Relaxed structures from a DFT study of Mo(NH3)(CO)4 adsorbed on Mo/N-terminated β-Mo2N(001)

They can include metastable forms and reference structures, such as a clean host or a free molecule. Learned potentials proposed many of the starting structures, and made any amorphous part.

A slab (C4H3Mo109N55O4), relaxed in rev-vdW-DF2 with the first 108 atoms held:
175
Lattice="12.7318 0 0 0 12.7318 0 0 0 27.5" pbc="T T F"
Mo 2.132 0 6
Mo 6.376 0 6
Mo 10.62 0 6
Mo 2.132 4.244 6
Mo 6.376 4.244 6
Mo 10.62 4.244 6
Mo 2.132 8.488 6
Mo 6.376 8.488 6
Mo 10.62 8.488 6
N 0.01 0 6.094
N 4.254 0 6.094
N 8.498 0 6.094
N 0.01 4.244 6.094
N 4.254 4.244 6.094
N 8.498 4.244 6.094
N 0.01 8.488 6.094
N 4.254 8.488 6.094
N 8.498 8.488 6.094
Mo 0.01 2.122 6.189
Mo 4.254 2.122 6.189
Mo 8.498 2.122 6.189
Mo 0.01 6.366 6.189
Mo 4.254 6.366 6.189
Mo 8.498 6.366 6.189
Mo 0.01 10.61 6.189
Mo 4.254 10.61 6.189
Mo 8.498 10.61 6.189
Mo 2.132 2.122 7.997
Mo 6.376 2.122 7.997
Mo 10.62 2.122 7.997
Mo 2.132 6.366 7.997
Mo 6.376 6.366 7.997
Mo 10.62 6.366 7.997
Mo 2.132 10.61 7.997
Mo 6.376 10.61 7.997
Mo 10.62 10.61 7.997
N 2.132 0 8.091
N 6.376 0 8.091
N 10.62 0 8.091
N 2.132 4.244 8.091
N 6.376 4.244 8.091
N 10.62 4.244 8.091
N 2.132 8.488 8.091
N 6.376 8.488 8.091
N 10.62 8.488 8.091
Mo 0.01 0 8.185
Mo 4.254 0 8.185
Mo 8.498 0 8.185
Mo 0.01 4.244 8.185
Mo 4.254 4.244 8.185
Mo 8.498 4.244 8.185
Mo 0.01 8.488 8.185
Mo 4.254 8.488 8.185
Mo 8.498 8.488 8.185
Mo 0.01 2.122 9.993
Mo 4.254 2.122 9.993
Mo 8.498 2.122 9.993
Mo 0.01 6.366 9.993
Mo 4.254 6.366 9.993
Mo 8.498 6.366 9.993
Mo 0.01 10.61 9.993
Mo 4.254 10.61 9.993
Mo 8.498 10.61 9.993
N 2.132 2.122 10.088
N 6.376 2.122 10.088
N 10.62 2.122 10.088
N 2.132 6.366 10.088
N 6.376 6.366 10.088
N 10.62 6.366 10.088
N 2.132 10.61 10.088
N 6.376 10.61 10.088
N 10.62 10.61 10.088
Mo 2.132 0 10.182
Mo 6.376 0 10.182
Mo 10.62 0 10.182
Mo 2.132 4.244 10.182
Mo 6.376 4.244 10.182
Mo 10.62 4.244 10.182
Mo 2.132 8.488 10.182
Mo 6.376 8.488 10.182
Mo 10.62 8.488 10.182
Mo 0.01 0 11.99
Mo 4.254 0 11.99
Mo 8.498 0 11.99
Mo 0.01 4.244 11.99
Mo 4.254 4.244 11.99
Mo 8.498 4.244 11.99
Mo 0.01 8.488 11.99
Mo 4.254 8.488 11.99
Mo 8.498 8.488 11.99
N 0.01 2.122 12.084
N 4.254 2.122 12.084
N 8.498 2.122 12.084
N 0.01 6.366 12.084
N 4.254 6.366 12.084
N 8.498 6.366 12.084
N 0.01 10.61 12.084
N 4.254 10.61 12.084
N 8.498 10.61 12.084
Mo 2.132 2.122 12.178
Mo 6.376 2.122 12.178
Mo 10.62 2.122 12.178
Mo 2.132 6.366 12.178
Mo 6.376 6.366 12.178
Mo 10.62 6.366 12.178
Mo 2.132 10.61 12.178
Mo 6.376 10.61 12.178
Mo 10.62 10.61 12.178
N 4.254 0.002 14.048
N 0.018 4.244 14.022
Mo 2.137 4.176 14.035
N 4.259 8.504 14.03
N 0.006 0.003 14.057
Mo 2.124 0.004 14.141
N 8.498 0.007 14.057
Mo 10.622 0 14.149
N 4.255 4.239 14.075
N 8.497 4.255 14.068
N 0.018 8.48 14.052
Mo 2.137 8.485 14.13
N 8.497 8.49 14.069
Mo 6.381 12.723 14.146
Mo 4.241 2.129 14.244
Mo 6.357 4.261 14.183
Mo 10.647 4.252 14.165
Mo 4.348 6.39 14.178
Mo 8.555 6.373 14.247
Mo 12.641 6.367 14.242
Mo 6.356 8.48 14.181
Mo 10.642 8.477 14.159
Mo 0.02 2.145 14.277
Mo 8.496 2.135 14.266
Mo 0.016 10.593 14.269
Mo 4.258 10.62 14.25
Mo 8.488 10.615 14.265
Mo 0.027 0.001 16.047
Mo 4.251 0.004 16.039
Mo 2.147 2.117 15.96
Mo 6.369 2.119 15.975
Mo 10.598 2.117 15.972
Mo 2.135 6.306 16.02
Mo 10.559 6.381 15.976
Mo 2.153 10.642 15.954
Mo 6.361 10.627 15.986
Mo 10.612 10.617 15.97
Mo 8.493 0.014 16.053
N 2.152 4.15 16.137
Mo 8.499 4.244 16.062
Mo 4.317 4.424 16.096
Mo 12.711 4.35 16.093
Mo 6.283 6.364 16.065
Mo 4.315 8.381 16.105
Mo 8.5 8.522 16.064
Mo 12.729 8.496 16.107
N 2.14 0.003 16.322
N 6.369 0.006 16.31
N 10.627 0.002 16.309
N 6.425 4.218 16.346
N 10.607 4.253 16.323
N 6.429 8.517 16.346
N 10.604 8.495 16.328
N 2.142 8.565 16.258
C 4.174 6.45 17.019
C 0.943 5.97 17.851
O 4.042 7.274 18.099
O 0.228 4.999 18.155
Mo 1.855 7.697 18.339
H 3.418 10.053 18.658
C 0.028 8.331 18.805
O 11.759 8.658 19.32
N 2.807 9.565 19.332
H 2.145 10.255 19.7
C 1.731 6.772 20.094
H 3.405 9.265 20.109
O 1.597 6.17 21.075

A slab (C4H3Mo109N55O4), relaxed in rev-vdW-DF2 with the first 108 atoms held:
175
Lattice="12.7318 0 0 0 12.7318 0 0 0 27.5" pbc="T T F"
Mo 2.132 0 6
Mo 6.376 0 6
Mo 10.62 0 6
Mo 2.132 4.244 6
Mo 6.376 4.244 6
Mo 10.62 4.244 6
Mo 2.132 8.488 6
Mo 6.376 8.488 6
Mo 10.62 8.488 6
N 0.01 0 6.094
N 4.254 0 6.094
N 8.498 0 6.094
N 0.01 4.244 6.094
N 4.254 4.244 6.094
N 8.498 4.244 6.094
N 0.01 8.488 6.094
N 4.254 8.488 6.094
N 8.498 8.488 6.094
Mo 0.01 2.122 6.189
Mo 4.254 2.122 6.189
Mo 8.498 2.122 6.189
Mo 0.01 6.366 6.189
Mo 4.254 6.366 6.189
Mo 8.498 6.366 6.189
Mo 0.01 10.61 6.189
Mo 4.254 10.61 6.189
Mo 8.498 10.61 6.189
Mo 2.132 2.122 7.997
Mo 6.376 2.122 7.997
Mo 10.62 2.122 7.997
Mo 2.132 6.366 7.997
Mo 6.376 6.366 7.997
Mo 10.62 6.366 7.997
Mo 2.132 10.61 7.997
Mo 6.376 10.61 7.997
Mo 10.62 10.61 7.997
N 2.132 0 8.091
N 6.376 0 8.091
N 10.62 0 8.091
N 2.132 4.244 8.091
N 6.376 4.244 8.091
N 10.62 4.244 8.091
N 2.132 8.488 8.091
N 6.376 8.488 8.091
N 10.62 8.488 8.091
Mo 0.01 0 8.185
Mo 4.254 0 8.185
Mo 8.498 0 8.185
Mo 0.01 4.244 8.185
Mo 4.254 4.244 8.185
Mo 8.498 4.244 8.185
Mo 0.01 8.488 8.185
Mo 4.254 8.488 8.185
Mo 8.498 8.488 8.185
Mo 0.01 2.122 9.993
Mo 4.254 2.122 9.993
Mo 8.498 2.122 9.993
Mo 0.01 6.366 9.993
Mo 4.254 6.366 9.993
Mo 8.498 6.366 9.993
Mo 0.01 10.61 9.993
Mo 4.254 10.61 9.993
Mo 8.498 10.61 9.993
N 2.132 2.122 10.088
N 6.376 2.122 10.088
N 10.62 2.122 10.088
N 2.132 6.366 10.088
N 6.376 6.366 10.088
N 10.62 6.366 10.088
N 2.132 10.61 10.088
N 6.376 10.61 10.088
N 10.62 10.61 10.088
Mo 2.132 0 10.182
Mo 6.376 0 10.182
Mo 10.62 0 10.182
Mo 2.132 4.244 10.182
Mo 6.376 4.244 10.182
Mo 10.62 4.244 10.182
Mo 2.132 8.488 10.182
Mo 6.376 8.488 10.182
Mo 10.62 8.488 10.182
Mo 0.01 0 11.99
Mo 4.254 0 11.99
Mo 8.498 0 11.99
Mo 0.01 4.244 11.99
Mo 4.254 4.244 11.99
Mo 8.498 4.244 11.99
Mo 0.01 8.488 11.99
Mo 4.254 8.488 11.99
Mo 8.498 8.488 11.99
N 0.01 2.122 12.084
N 4.254 2.122 12.084
N 8.498 2.122 12.084
N 0.01 6.366 12.084
N 4.254 6.366 12.084
N 8.498 6.366 12.084
N 0.01 10.61 12.084
N 4.254 10.61 12.084
N 8.498 10.61 12.084
Mo 2.132 2.122 12.178
Mo 6.376 2.122 12.178
Mo 10.62 2.122 12.178
Mo 2.132 6.366 12.178
Mo 6.376 6.366 12.178
Mo 10.62 6.366 12.178
Mo 2.132 10.61 12.178
Mo 6.376 10.61 12.178
Mo 10.62 10.61 12.178
Mo 10.619 8.522 13.923
N 0.009 0.012 14.051
N 8.498 0.012 14.051
Mo 10.62 0.046 14.134
N 0.007 4.247 14.056
N 8.502 4.247 14.054
Mo 10.62 4.163 14.149
Mo 2.129 4.265 14.147
N 4.254 4.257 14.054
Mo 6.379 4.265 14.144
N 0.01 8.497 14.059
N 4.254 8.483 14.076
N 8.497 8.497 14.061
N 4.254 12.729 14.062
Mo 0.164 6.384 14.19
Mo 8.343 6.383 14.189
Mo 2.123 8.474 14.185
Mo 6.385 8.475 14.184
Mo 2.135 12.709 14.151
Mo 6.373 12.708 14.152
Mo 4.254 2.12 14.262
Mo 8.537 2.139 14.262
Mo 12.703 2.139 14.262
Mo 4.254 6.362 14.275
Mo 4.255 10.61 14.274
Mo 8.509 10.627 14.252
Mo 12.73 10.628 14.251
Mo 8.517 0.012 16.037
Mo 12.725 0.013 16.037
Mo 2.14 2.102 15.958
Mo 6.368 2.101 15.957
Mo 10.62 2.141 16.009
Mo 6.451 6.35 16.034
Mo 10.617 6.343 16.018
Mo 2.057 6.351 16.034
N 10.62 8.55 15.955
Mo 2.13 10.618 15.983
Mo 6.382 10.617 15.985
Mo 10.622 10.593 15.973
Mo 4.255 0.027 16.059
Mo 4.253 4.164 16.053
Mo 0.052 4.369 16.09
Mo 8.457 4.369 16.089
Mo 0.089 8.419 16.103
Mo 8.426 8.412 16.106
Mo 4.255 8.515 16.067
N 10.621 0.019 16.323
N 2.168 4.199 16.283
N 6.34 4.197 16.279
N 10.621 4.2 16.3
N 2.12 12.722 16.317
N 6.389 12.721 16.318
N 2.192 8.504 16.382
N 6.32 8.503 16.38
C 8.966 6.709 17.27
C 12.275 6.727 17.261
O 0.422 5.811 17.698
O 8.074 5.801 17.696
Mo 10.606 8.235 18.036
C 11.931 9.557 18.729
C 9.173 9.418 18.76
O 8.397 10.115 19.295
O 12.643 10.328 19.254
H 9.849 6.452 20.028
H 11.503 6.456 19.968
N 10.673 7.057 19.964
H 10.702 7.632 20.809

A slab (C4H3Mo109N55O4), relaxed in rev-vdW-DF2 with the first 108 atoms held:
175
Lattice="12.7318 0 0 0 12.7318 0 0 0 27.5" pbc="T T F"
Mo 2.132 0 6
Mo 6.376 0 6
Mo 10.62 0 6
Mo 2.132 4.244 6
Mo 6.376 4.244 6
Mo 10.62 4.244 6
Mo 2.132 8.488 6
Mo 6.376 8.488 6
Mo 10.62 8.488 6
N 0.01 0 6.094
N 4.254 0 6.094
N 8.498 0 6.094
N 0.01 4.244 6.094
N 4.254 4.244 6.094
N 8.498 4.244 6.094
N 0.01 8.488 6.094
N 4.254 8.488 6.094
N 8.498 8.488 6.094
Mo 0.01 2.122 6.189
Mo 4.254 2.122 6.189
Mo 8.498 2.122 6.189
Mo 0.01 6.366 6.189
Mo 4.254 6.366 6.189
Mo 8.498 6.366 6.189
Mo 0.01 10.61 6.189
Mo 4.254 10.61 6.189
Mo 8.498 10.61 6.189
Mo 2.132 2.122 7.997
Mo 6.376 2.122 7.997
Mo 10.62 2.122 7.997
Mo 2.132 6.366 7.997
Mo 6.376 6.366 7.997
Mo 10.62 6.366 7.997
Mo 2.132 10.61 7.997
Mo 6.376 10.61 7.997
Mo 10.62 10.61 7.997
N 2.132 0 8.091
N 6.376 0 8.091
N 10.62 0 8.091
N 2.132 4.244 8.091
N 6.376 4.244 8.091
N 10.62 4.244 8.091
N 2.132 8.488 8.091
N 6.376 8.488 8.091
N 10.62 8.488 8.091
Mo 0.01 0 8.185
Mo 4.254 0 8.185
Mo 8.498 0 8.185
Mo 0.01 4.244 8.185
Mo 4.254 4.244 8.185
Mo 8.498 4.244 8.185
Mo 0.01 8.488 8.185
Mo 4.254 8.488 8.185
Mo 8.498 8.488 8.185
Mo 0.01 2.122 9.993
Mo 4.254 2.122 9.993
Mo 8.498 2.122 9.993
Mo 0.01 6.366 9.993
Mo 4.254 6.366 9.993
Mo 8.498 6.366 9.993
Mo 0.01 10.61 9.993
Mo 4.254 10.61 9.993
Mo 8.498 10.61 9.993
N 2.132 2.122 10.088
N 6.376 2.122 10.088
N 10.62 2.122 10.088
N 2.132 6.366 10.088
N 6.376 6.366 10.088
N 10.62 6.366 10.088
N 2.132 10.61 10.088
N 6.376 10.61 10.088
N 10.62 10.61 10.088
Mo 2.132 0 10.182
Mo 6.376 0 10.182
Mo 10.62 0 10.182
Mo 2.132 4.244 10.182
Mo 6.376 4.244 10.182
Mo 10.62 4.244 10.182
Mo 2.132 8.488 10.182
Mo 6.376 8.488 10.182
Mo 10.62 8.488 10.182
Mo 0.01 0 11.99
Mo 4.254 0 11.99
Mo 8.498 0 11.99
Mo 0.01 4.244 11.99
Mo 4.254 4.244 11.99
Mo 8.498 4.244 11.99
Mo 0.01 8.488 11.99
Mo 4.254 8.488 11.99
Mo 8.498 8.488 11.99
N 0.01 2.122 12.084
N 4.254 2.122 12.084
N 8.498 2.122 12.084
N 0.01 6.366 12.084
N 4.254 6.366 12.084
N 8.498 6.366 12.084
N 0.01 10.61 12.084
N 4.254 10.61 12.084
N 8.498 10.61 12.084
Mo 2.132 2.122 12.178
Mo 6.376 2.122 12.178
Mo 10.62 2.122 12.178
Mo 2.132 6.366 12.178
Mo 6.376 6.366 12.178
Mo 10.62 6.366 12.178
Mo 2.132 10.61 12.178
Mo 6.376 10.61 12.178
Mo 10.62 10.61 12.178
N 4.246 4.244 14.022
Mo 2.127 4.312 14.037
N 0.009 8.486 14.049
N 0.005 12.716 14.031
Mo 2.127 0.002 14.127
N 4.247 0.008 14.051
N 0.009 4.249 14.075
N 8.499 4.233 14.067
Mo 2.139 8.484 14.141
N 4.258 8.485 14.057
Mo 6.374 8.489 14.15
N 8.498 8.481 14.057
Mo 10.615 8.496 14.147
N 8.499 12.73 14.069
Mo 6.353 0.01 14.16
Mo 10.639 0.008 14.181
Mo 4.354 2.12 14.242
Mo 8.441 2.115 14.247
Mo 12.648 2.098 14.178
Mo 6.349 4.236 14.164
Mo 10.639 4.227 14.183
Mo 0.023 6.359 14.244
Mo 4.244 6.342 14.277
Mo 8.5 6.354 14.266
Mo 0.006 10.599 14.25
Mo 4.248 10.627 14.269
Mo 8.508 10.605 14.265
Mo 6.437 2.107 15.976
Mo 2.129 2.179 16.02
Mo 2.117 6.37 15.961
Mo 6.398 6.371 15.972
Mo 10.627 6.369 15.975
Mo 0.014 8.485 16.04
Mo 4.237 8.486 16.047
Mo 2.111 10.578 15.954
Mo 6.384 10.603 15.971
Mo 10.634 10.592 15.986
Mo 12.678 0.109 16.104
Mo 10.713 2.125 16.065
Mo 4.284 4.137 16.093
Mo 12.68 4.064 16.096
Mo 8.497 4.245 16.062
N 2.112 4.336 16.139
Mo 8.502 8.474 16.054
Mo 4.265 12.727 16.106
Mo 8.495 12.698 16.065
N 6.389 4.235 16.323
N 10.571 4.27 16.345
N 2.124 8.484 16.321
N 6.369 8.486 16.309
N 10.627 8.482 16.31
N 2.119 12.653 16.254
N 6.39 12.725 16.329
N 10.565 12.703 16.347
C 0.089 2.039 17.019
C 3.324 2.507 17.849
O 0.22 1.219 18.1
O 4.038 3.478 18.153
Mo 2.404 0.783 18.34
H 0.909 11.099 18.657
C 4.218 0.111 18.801
N 1.413 11.678 19.348
O 5.208 12.481 19.316
H 2.045 11.061 19.866
H 0.707 12.024 20.006
C 2.551 1.705 20.093
O 2.701 2.303 21.074

A slab (C4H3Mo109N55O4), relaxed in rev-vdW-DF2 with the first 108 atoms held:
175
Lattice="12.7318 0 0 0 12.7318 0 0 0 27.5" pbc="T T F"
Mo 2.132 0 6
Mo 6.376 0 6
Mo 10.62 0 6
Mo 2.132 4.244 6
Mo 6.376 4.244 6
Mo 10.62 4.244 6
Mo 2.132 8.488 6
Mo 6.376 8.488 6
Mo 10.62 8.488 6
N 0.01 0 6.094
N 4.254 0 6.094
N 8.498 0 6.094
N 0.01 4.244 6.094
N 4.254 4.244 6.094
N 8.498 4.244 6.094
N 0.01 8.488 6.094
N 4.254 8.488 6.094
N 8.498 8.488 6.094
Mo 0.01 2.122 6.189
Mo 4.254 2.122 6.189
Mo 8.498 2.122 6.189
Mo 0.01 6.366 6.189
Mo 4.254 6.366 6.189
Mo 8.498 6.366 6.189
Mo 0.01 10.61 6.189
Mo 4.254 10.61 6.189
Mo 8.498 10.61 6.189
Mo 2.132 2.122 7.997
Mo 6.376 2.122 7.997
Mo 10.62 2.122 7.997
Mo 2.132 6.366 7.997
Mo 6.376 6.366 7.997
Mo 10.62 6.366 7.997
Mo 2.132 10.61 7.997
Mo 6.376 10.61 7.997
Mo 10.62 10.61 7.997
N 2.132 0 8.091
N 6.376 0 8.091
N 10.62 0 8.091
N 2.132 4.244 8.091
N 6.376 4.244 8.091
N 10.62 4.244 8.091
N 2.132 8.488 8.091
N 6.376 8.488 8.091
N 10.62 8.488 8.091
Mo 0.01 0 8.185
Mo 4.254 0 8.185
Mo 8.498 0 8.185
Mo 0.01 4.244 8.185
Mo 4.254 4.244 8.185
Mo 8.498 4.244 8.185
Mo 0.01 8.488 8.185
Mo 4.254 8.488 8.185
Mo 8.498 8.488 8.185
Mo 0.01 2.122 9.993
Mo 4.254 2.122 9.993
Mo 8.498 2.122 9.993
Mo 0.01 6.366 9.993
Mo 4.254 6.366 9.993
Mo 8.498 6.366 9.993
Mo 0.01 10.61 9.993
Mo 4.254 10.61 9.993
Mo 8.498 10.61 9.993
N 2.132 2.122 10.088
N 6.376 2.122 10.088
N 10.62 2.122 10.088
N 2.132 6.366 10.088
N 6.376 6.366 10.088
N 10.62 6.366 10.088
N 2.132 10.61 10.088
N 6.376 10.61 10.088
N 10.62 10.61 10.088
Mo 2.132 0 10.182
Mo 6.376 0 10.182
Mo 10.62 0 10.182
Mo 2.132 4.244 10.182
Mo 6.376 4.244 10.182
Mo 10.62 4.244 10.182
Mo 2.132 8.488 10.182
Mo 6.376 8.488 10.182
Mo 10.62 8.488 10.182
Mo 0.01 0 11.99
Mo 4.254 0 11.99
Mo 8.498 0 11.99
Mo 0.01 4.244 11.99
Mo 4.254 4.244 11.99
Mo 8.498 4.244 11.99
Mo 0.01 8.488 11.99
Mo 4.254 8.488 11.99
Mo 8.498 8.488 11.99
N 0.01 2.122 12.084
N 4.254 2.122 12.084
N 8.498 2.122 12.084
N 0.01 6.366 12.084
N 4.254 6.366 12.084
N 8.498 6.366 12.084
N 0.01 10.61 12.084
N 4.254 10.61 12.084
N 8.498 10.61 12.084
Mo 2.132 2.122 12.178
Mo 6.376 2.122 12.178
Mo 10.62 2.122 12.178
Mo 2.132 6.366 12.178
Mo 6.376 6.366 12.178
Mo 10.62 6.366 12.178
Mo 2.132 10.61 12.178
Mo 6.376 10.61 12.178
Mo 10.62 10.61 12.178
Mo 2.151 8.488 13.92
N 0.013 0.019 14.049
N 0.014 4.224 14.049
N 4.25 4.248 14.059
N 8.494 4.252 14.054
Mo 10.619 4.267 14.127
N 0.03 8.488 14.071
N 4.273 8.488 14.051
N 8.515 8.488 14.079
N 4.25 12.727 14.059
N 8.494 12.724 14.054
Mo 10.619 12.709 14.127
Mo 2.116 0.063 14.156
Mo 2.116 4.181 14.156
Mo 6.382 4.271 14.157
Mo 4.369 6.375 14.237
Mo 12.709 6.361 14.195
Mo 6.37 8.488 14.177
Mo 10.638 8.488 14.195
Mo 4.368 10.6 14.237
Mo 12.709 10.615 14.195
Mo 6.382 12.704 14.157
Mo 0.036 2.122 14.261
Mo 4.201 2.122 14.273
Mo 8.519 2.122 14.262
Mo 8.472 6.365 14.269
Mo 8.472 10.61 14.269
Mo 2.157 2.122 16.012
Mo 6.375 2.122 15.957
Mo 10.588 2.122 15.953
Mo 10.712 6.322 16.025
Mo 2.102 6.388 15.996
Mo 6.396 6.369 15.992
N 2.207 8.488 15.954
Mo 2.101 10.587 15.997
Mo 6.396 10.606 15.993
Mo 10.713 10.654 16.026
Mo 8.475 0.051 16.055
Mo 8.475 4.193 16.055
Mo 4.251 4.253 16.05
Mo 0.02 4.378 16.08
Mo 4.308 8.487 16.085
Mo 8.498 8.488 16.066
Mo 12.588 8.488 16.105
Mo 0.021 12.598 16.08
Mo 4.251 12.722 16.051
N 2.15 0.029 16.321
N 10.594 0.04 16.253
N 2.149 4.215 16.321
N 6.362 4.249 16.329
N 10.594 4.204 16.254
N 6.362 12.727 16.33
N 6.414 8.488 16.392
N 10.525 8.488 16.397
C 0.43 6.796 17.26
C 0.426 10.179 17.263
O 12.299 5.849 17.667
O 12.296 11.128 17.665
Mo 1.907 8.492 18.024
C 3.13 7.086 18.737
C 3.097 9.921 18.743
O 3.825 6.302 19.261
O 3.776 10.72 19.267
H 0.148 7.628 20.004
N 0.723 8.475 19.955
H 0.094 9.283 19.98
H 1.302 8.506 20.797
